Relaxed structures from a DFT study of AlN (P63mc); wurtzite structure, under a constant hydrostatic pressure of 8 GPa, in tension along [0001]

They can include metastable forms, forms that only their symmetry keeps from distorting, and reference structures, such as a clean host or a free molecule. Many lattices were held, and may come from another functional.

The crystal (AlN), relaxed in r2SCAN with its tensile strain held at 1% and its other strains free, under a hydrostatic pressure of 8 GPa:
{"group": "P6_3mc", "cell": {"a": 3.065, "c": 4.958}, "sites": [["Al", "2b", "1/3", "2/3", 0.9985], ["N", "2b", "1/3", "2/3", 0.3785]]}

The crystal (AlN), relaxed in r2SCAN with its tensile strain held at 2.5% and its other strains free, under a hydrostatic pressure of 8 GPa:
{"group": "P6_3mc", "cell": {"a": 3.056, "c": 5.032}, "sites": [["Al", "2b", "1/3", "2/3", 0], ["N", "2b", "1/3", "2/3", 0.377]]}

The crystal (AlN), relaxed in r2SCAN with its tensile strain held at 5% and its other strains free, under a hydrostatic pressure of 8 GPa:
{"group": "P6_3mc", "cell": {"a": 3.043, "c": 5.154}, "sites": [["Al", "2b", "1/3", "2/3", 0.002], ["N", "2b", "1/3", "2/3", 0.375]]}

The crystal (AlN), relaxed in r2SCAN with its tensile strain held at 7.5% and its other strains free, under a hydrostatic pressure of 8 GPa:
{"group": "P6_3mc", "cell": {"a": 3.033, "c": 5.277}, "sites": [["Al", "2b", "1/3", "2/3", 0.0033], ["N", "2b", "1/3", "2/3", 0.3737]]}

The crystal (AlN), relaxed in r2SCAN with its tensile strain held at 10% and its other strains free, under a hydrostatic pressure of 8 GPa:
{"group": "P6_3mc", "cell": {"a": 3.026, "c": 5.4}, "sites": [["Al", "2b", "1/3", "2/3", 0.0039], ["N", "2b", "1/3", "2/3", 0.3731]]}

The crystal (AlN), relaxed in r2SCAN with its tensile strain held at 12.5% and its other strains free, under a hydrostatic pressure of 8 GPa:
{"group": "P6_3mc", "cell": {"a": 3.02, "c": 5.523}, "sites": [["Al", "2b", "1/3", "2/3", 0.0036], ["N", "2b", "1/3", "2/3", 0.3734]]}

The crystal (AlN), relaxed in r2SCAN with its tensile strain held at 15% and its other strains free, under a hydrostatic pressure of 8 GPa:
{"group": "P6_3mc", "cell": {"a": 3.018, "c": 5.645}, "sites": [["Al", "2b", "1/3", "2/3", 0.0022], ["N", "2b", "1/3", "2/3", 0.3748]]}

The crystal (AlN), relaxed in r2SCAN with its tensile strain held at 20% and its other strains free, under a hydrostatic pressure of 8 GPa:
{"group": "P6_3mc", "cell": {"a": 3.021, "c": 5.891}, "sites": [["Al", "2b", "1/3", "2/3", 0.9953], ["N", "2b", "1/3", "2/3", 0.3817]]}

The crystal (AlN), relaxed in r2SCAN with its tensile strain held at 17.5% and its other strains free, under a hydrostatic pressure of 8 GPa:
{"group": "P6_3mc", "cell": {"a": 3.019, "c": 5.768}, "sites": [["Al", "2b", "1/3", "2/3", 0.9994], ["N", "2b", "1/3", "2/3", 0.3776]]}

The crystal (AlN), relaxed in r2SCAN with its tensile strain held at 22.5% and its other strains free, under a hydrostatic pressure of 8 GPa:
{"group": "P6_3mc", "cell": {"a": 3.029, "c": 6.013}, "sites": [["Al", "2b", "1/3", "2/3", 0.9888], ["N", "2b", "1/3", "2/3", 0.3882]]}

The crystal (AlN), relaxed in PBEsol with its tensile strain held at 1% and its other strains free, under a hydrostatic pressure of 8 GPa:
{"group": "P6_3mc", "cell": {"a": 3.072, "c": 4.964}, "sites": [["Al", "2b", "1/3", "2/3", 0.9984], ["N", "2b", "1/3", "2/3", 0.3786]]}

The crystal (AlN), relaxed in PBEsol with its tensile strain held at 2.5% and its other strains free, under a hydrostatic pressure of 8 GPa:
{"group": "P6_3mc", "cell": {"a": 3.062, "c": 5.037}, "sites": [["Al", "2b", "1/3", "2/3", 0], ["N", "2b", "1/3", "2/3", 0.377]]}

The crystal (AlN), relaxed in PBEsol with its tensile strain held at 5% and its other strains free, under a hydrostatic pressure of 8 GPa:
{"group": "P6_3mc", "cell": {"a": 3.048, "c": 5.16}, "sites": [["Al", "2b", "1/3", "2/3", 0.0022], ["N", "2b", "1/3", "2/3", 0.3748]]}

The crystal (AlN), relaxed in PBEsol with its tensile strain held at 7.5% and its other strains free, under a hydrostatic pressure of 8 GPa:
{"group": "P6_3mc", "cell": {"a": 3.037, "c": 5.283}, "sites": [["Al", "2b", "1/3", "2/3", 0.0037], ["N", "2b", "1/3", "2/3", 0.3733]]}

The crystal (AlN), relaxed in PBEsol with its tensile strain held at 10% and its other strains free, under a hydrostatic pressure of 8 GPa:
{"group": "P6_3mc", "cell": {"a": 3.029, "c": 5.406}, "sites": [["Al", "2b", "1/3", "2/3", 0.0046], ["N", "2b", "1/3", "2/3", 0.3724]]}

The crystal (AlN), relaxed in PBEsol with its tensile strain held at 12.5% and its other strains free, under a hydrostatic pressure of 8 GPa:
{"group": "P6_3mc", "cell": {"a": 3.022, "c": 5.529}, "sites": [["Al", "2b", "1/3", "2/3", 0.0047], ["N", "2b", "1/3", "2/3", 0.3723]]}

The crystal (AlN), relaxed in PBEsol with its tensile strain held at 15% and its other strains free, under a hydrostatic pressure of 8 GPa:
{"group": "P6_3mc", "cell": {"a": 3.019, "c": 5.652}, "sites": [["Al", "2b", "1/3", "2/3", 0.0036], ["N", "2b", "1/3", "2/3", 0.3734]]}

The crystal (AlN), relaxed in PBEsol with its tensile strain held at 17.5% and its other strains free, under a hydrostatic pressure of 8 GPa:
{"group": "P6_3mc", "cell": {"a": 3.018, "c": 5.775}, "sites": [["Al", "2b", "1/3", "2/3", 0.0015], ["N", "2b", "1/3", "2/3", 0.3755]]}

The crystal (AlN), relaxed in PBEsol with its tensile strain held at 20% and its other strains free, under a hydrostatic pressure of 8 GPa:
{"group": "P6_3mc", "cell": {"a": 3.021, "c": 5.897}, "sites": [["Al", "2b", "1/3", "2/3", 0.9979], ["N", "2b", "1/3", "2/3", 0.3791]]}

The crystal (AlN), relaxed in PBEsol with its tensile strain held at 22.5% and its other strains free, under a hydrostatic pressure of 8 GPa:
{"group": "P6_3mc", "cell": {"a": 3.028, "c": 6.02}, "sites": [["Al", "2b", "1/3", "2/3", 0.9923], ["N", "2b", "1/3", "2/3", 0.3847]]}

The crystal (AlN), relaxed in PBEsol with its tensile strain held at 21.25% and its other strains free, under a hydrostatic pressure of 8 GPa:
{"group": "P6_3mc", "cell": {"a": 3.024, "c": 5.959}, "sites": [["Al", "2b", "1/3", "2/3", 0.9952], ["N", "2b", "1/3", "2/3", 0.3818]]}

The crystal (AlN), relaxed in PBEsol with its tensile strain held at 18.78% and its other strains free, under a hydrostatic pressure of 8 GPa:
{"group": "P6_3mc", "cell": {"a": 3.019, "c": 5.837}, "sites": [["Al", "2b", "1/3", "2/3", 0.9996], ["N", "2b", "1/3", "2/3", 0.3774]]}

The crystal (AlN), relaxed in RPBE with its tensile strain held at 1% and its other strains free, under a hydrostatic pressure of 8 GPa:
{"group": "P6_3mc", "cell": {"a": 3.1, "c": 5.019}, "sites": [["Al", "2b", "1/3", "2/3", 0.9986], ["N", "2b", "1/3", "2/3", 0.3784]]}

The crystal (AlN), relaxed in RPBE with its tensile strain held at 2.5% and its other strains free, under a hydrostatic pressure of 8 GPa:
{"group": "P6_3mc", "cell": {"a": 3.091, "c": 5.094}, "sites": [["Al", "2b", "1/3", "2/3", 0.0001], ["N", "2b", "1/3", "2/3", 0.3769]]}

The crystal (AlN), relaxed in RPBE with its tensile strain held at 5% and its other strains free, under a hydrostatic pressure of 8 GPa:
{"group": "P6_3mc", "cell": {"a": 3.079, "c": 5.218}, "sites": [["Al", "2b", "1/3", "2/3", 0.002], ["N", "2b", "1/3", "2/3", 0.375]]}

The crystal (AlN), relaxed in RPBE with its tensile strain held at 7.5% and its other strains free, under a hydrostatic pressure of 8 GPa:
{"group": "P6_3mc", "cell": {"a": 3.069, "c": 5.342}, "sites": [["Al", "2b", "1/3", "2/3", 0.0032], ["N", "2b", "1/3", "2/3", 0.3738]]}

The crystal (AlN), relaxed in RPBE with its tensile strain held at 10% and its other strains free, under a hydrostatic pressure of 8 GPa:
{"group": "P6_3mc", "cell": {"a": 3.061, "c": 5.467}, "sites": [["Al", "2b", "1/3", "2/3", 0.0037], ["N", "2b", "1/3", "2/3", 0.3733]]}

The crystal (AlN), relaxed in RPBE with its tensile strain held at 12.5% and its other strains free, under a hydrostatic pressure of 8 GPa:
{"group": "P6_3mc", "cell": {"a": 3.056, "c": 5.591}, "sites": [["Al", "2b", "1/3", "2/3", 0.0032], ["N", "2b", "1/3", "2/3", 0.3738]]}

The crystal (AlN), relaxed in RPBE with its tensile strain held at 15% and its other strains free, under a hydrostatic pressure of 8 GPa:
{"group": "P6_3mc", "cell": {"a": 3.053, "c": 5.715}, "sites": [["Al", "2b", "1/3", "2/3", 0.0016], ["N", "2b", "1/3", "2/3", 0.3754]]}

The crystal (AlN), relaxed in RPBE with its tensile strain held at 20% and its other strains free, under a hydrostatic pressure of 8 GPa:
{"group": "P6_3mc", "cell": {"a": 3.058, "c": 5.963}, "sites": [["Al", "2b", "1/3", "2/3", 0.9938], ["N", "2b", "1/3", "2/3", 0.3832]]}

The crystal (AlN), relaxed in RPBE with its tensile strain held at 18.75% and its other strains free, under a hydrostatic pressure of 8 GPa:
{"group": "P6_3mc", "cell": {"a": 3.056, "c": 5.901}, "sites": [["Al", "2b", "1/3", "2/3", 0.9963], ["N", "2b", "1/3", "2/3", 0.3807]]}

The crystal (AlN), relaxed in RPBE with its tensile strain held at 17.5% and its other strains free, under a hydrostatic pressure of 8 GPa:
{"group": "P6_3mc", "cell": {"a": 3.054, "c": 5.839}, "sites": [["Al", "2b", "1/3", "2/3", 0.9984], ["N", "2b", "1/3", "2/3", 0.3786]]}
